Relaxed crystal structures

FeNbTe (F-43m), relaxed in r2SCAN:
{"group": "F-43m", "cell": {"a": 5.955}, "sites": [["Nb", "4a", 0, 0, 0], ["Fe", "4c", 0.25, 0.25, 0.25], ["Te", "4b", 0.5, 0.5, 0.5]]}

MnNb4Te4 (P4/m), relaxed in r2SCAN:
{"group": "P4/m", "cell": {"a": 10.792, "c": 4.861}, "sites": [["Mn", "2g", 0, 0, 0.2446], ["Nb", "4j", 0.0705, 0.2102, 0], ["Nb", "4k", 0.0956, 0.8067, 0.5], ["Te", "4j", 0.1633, 0.6706, 0], ["Te", "4k", 0.1175, 0.3488, 0.5]]}

Nb2Mn3Te (C2), relaxed in r2SCAN:
{"group": "C2", "cell": {"a": 8.807, "b": 5.068, "c": 5.196, "beta": 124.18}, "sites": [["Nb", "4c", 0.1212, 0, 0.3686], ["Mn", "2a", 0, 0.4836, 0], ["Mn", "4c", 0.2468, 0.2259, 0.9789], ["Te", "2b", 0, 0.5015, 0.5]]}

Nb3V2Te4 (C2/m), relaxed in r2SCAN:
{"group": "I2/m", "cell": {"a": 10.087, "b": 4.037, "c": 10.343, "beta": 91.82}, "sites": [["Nb", "2a", 0, 0, 0], ["Nb", "4i", 0.3389, 0, 0.4114], ["V", "4i", 0.5992, 0, 0.3257], ["Te", "4i", 0.0709, 0, 0.2772], ["Te", "4i", 0.7221, 0, 0.0773]]}

Nb3V2Te4 (C2/m), no spin, relaxed in r2SCAN:
{"group": "I2/m", "cell": {"a": 10.165, "b": 4.015, "c": 9.994, "beta": 90.19}, "sites": [["Nb", "2a", 0, 0, 0], ["Nb", "4i", 0.3326, 0, 0.4027], ["V", "4i", 0.5917, 0, 0.3364], ["Te", "4i", 0.0644, 0, 0.2833], ["Te", "4i", 0.7261, 0, 0.0811]]}

Nb3V2Te4 (C2/m), relaxed in PBEsol:
{"group": "I2/m", "cell": {"a": 10.256, "b": 3.581, "c": 9.886, "beta": 89.89}, "sites": [["Nb", "2a", 0, 0, 0], ["Nb", "4i", 0.3103, 0, 0.3763], ["V", "4i", 0.614, 0, 0.3136], ["Te", "4i", 0.052, 0, 0.2922], ["Te", "4i", 0.7224, 0, 0.071]]}

Nb3V2Te4 (Cm), relaxed in r2SCAN:
{"group": "Im", "cell": {"a": 10.292, "b": 3.857, "c": 10.415, "beta": 90.04}, "sites": [["Nb", "2a", 0, 0, 0], ["Nb", "2a", 0.3257, 0, 0.4059], ["Nb", "2a", 0.3979, 0, 0.6759], ["V", "2a", 0.6063, 0, 0.3258], ["V", "2a", 0.6766, 0, 0.5958], ["Te", "2a", 0.0768, 0, 0.2742], ["Te", "2a", 0.9305, 0, 0.7234], ["Te", "2a", 0.7151, 0, 0.0758], ["Te", "2a", 0.279, 0, 0.931]]}

Nb3V2Te4 (P2/m), relaxed in r2SCAN:
{"group": "P2/m", "cell": {"a": 10.723, "b": 4.904, "c": 10.746, "beta": 95.79}, "sites": [["V", "2i", 0, 0.2441, 0], ["V", "2m", 0.094, 0, 0.2045], ["Nb", "2m", 0.7988, 0, 0.0751], ["Nb", "2n", 0.0713, 0.5, 0.799], ["Nb", "2n", 0.2081, 0.5, 0.0958], ["Te", "2m", 0.1154, 0, 0.666], ["Te", "2m", 0.3438, 0, 0.162], ["Te", "2n", 0.1599, 0.5, 0.3478], ["Te", "2n", 0.666, 0.5, 0.1253]]}

Nb4VTe4 (Cm), relaxed in r2SCAN:
{"group": "Im", "cell": {"a": 10.085, "b": 4.062, "c": 10.488, "beta": 91.79}, "sites": [["Nb", "2a", 0, 0, 0], ["Nb", "2a", 0.3385, 0, 0.415], ["Nb", "2a", 0.3985, 0, 0.6762], ["V", "2a", 0.6015, 0, 0.3288], ["Nb", "2a", 0.6593, 0, 0.5917], ["Te", "2a", 0.0768, 0, 0.2765], ["Te", "2a", 0.93, 0, 0.7273], ["Te", "2a", 0.7151, 0, 0.073], ["Te", "2a", 0.2781, 0, 0.9282]]}

Ti2Nb3Te4 (C2/m), no spin, relaxed in r2SCAN:
{"group": "I2/m", "cell": {"a": 10.488, "b": 3.722, "c": 10.101, "beta": 90.46}, "sites": [["Nb", "2a", 0, 0, 0], ["Nb", "4i", 0.3143, 0, 0.3764], ["Ti", "4i", 0.612, 0, 0.3155], ["Te", "4i", 0.0586, 0, 0.2899], ["Te", "4i", 0.7246, 0, 0.0661]]}

Nb4VTe4 (P2/m), relaxed in r2SCAN:
{"group": "P2/m", "cell": {"a": 10.176, "b": 4.071, "c": 10.297, "beta": 90.99}, "sites": [["Nb", "1a", 0, 0, 0], ["Nb", "1h", 0.5, 0.5, 0.5], ["Nb", "2m", 0.3431, 0, 0.4093], ["V", "2m", 0.6032, 0, 0.3254], ["Nb", "2n", 0.8289, 0.5, 0.9041], ["Nb", "2n", 0.0943, 0.5, 0.8329], ["Te", "2m", 0.0773, 0, 0.2785], ["Te", "2m", 0.7198, 0, 0.0722], ["Te", "2n", 0.5634, 0.5, 0.7773], ["Te", "2n", 0.2237, 0.5, 0.5748]]}
